Relaxed surfaces of Rb2Si4O9 (P-1)

Miller indices refer to the conventional cell with roughly a = 7.6 Å, b = 9.2 Å, c = 9.5 Å, alpha = 98.8°, beta = 113.0°, gamma = 57.2°. A slab's termination, or an adsorbate's site, needn't be the most stable one. Unless it was free, the lattice is the bulk crystal's, which may come from another functional.

A (001) slab (36 O, 8 Rb and 16 Si atoms), relaxed in r2SCAN:
60
Lattice="7.6491 0 0 -2.646 7.7567 0 0 0 31.5184" pbc="T T F"
Rb 7.42 0.175 7.974
O 5.794 5.419 8.01
O 2.388 6.945 8.528
Rb 3.285 4.285 8.859
Si -1.162 5.125 9.368
O 2.852 0.462 9.633
O 0.386 5.581 9.649
Si 1.294 6.95 9.632
O -1.175 3.506 9.742
O 1.041 2.197 10.29
O 5.568 5.826 10.581
Si -0.455 2.582 10.839
Si 2.194 1.215 10.905
O 6.375 1.174 10.901
O 1.934 6.995 11.179
O 3.278 2.122 11.675
Si 5.686 0.126 11.935
O 1.511 0.167 11.94
Si -1.956 6.519 12.023
O -0.333 3.255 12.296
O 4.194 6.905 12.555
O -1.228 5.601 13.123
O 5.044 0.906 13.203
Si 3.949 2.165 13.198
O 4.839 3.542 13.166
Si -1.263 3.984 13.477
Rb 2.069 4.906 14.185
O 2.913 2.126 14.361
Rb 0.394 1.081 14.82
O -0.656 3.681 14.881
O 2.192 6.076 16.637
Rb 3.788 0.919 16.698
O -1.378 7.631 17.157
Rb -0.533 4.851 17.334
Si 2.798 5.773 18.042
O 6.787 1.094 18.315
Si -2.413 7.592 18.321
O 2.764 4.155 18.395
O 4.346 6.214 18.353
O 4.991 2.852 18.964
O 1.869 6.502 19.223
Si 3.491 3.238 19.496
O 2.67 1.833 19.578
Si 6.145 1.874 19.583
O -1.742 7.635 19.843
O -0.398 2.762 20.34
Si 1.988 0.785 20.613
O 5.456 0.826 20.618
Si 1.991 7.175 20.68
O 3.617 3.93 20.938
O 0.495 7.56 21.228
O 2.711 6.25 21.776
O 1.33 1.538 21.886
Si 0.242 2.807 21.886
O 1.15 4.175 21.87
Si 2.697 4.632 22.151
Rb -1.749 5.471 22.659
O -0.852 2.811 22.99
Rb 4.411 1.825 23.544
O 3.391 4.337 23.509
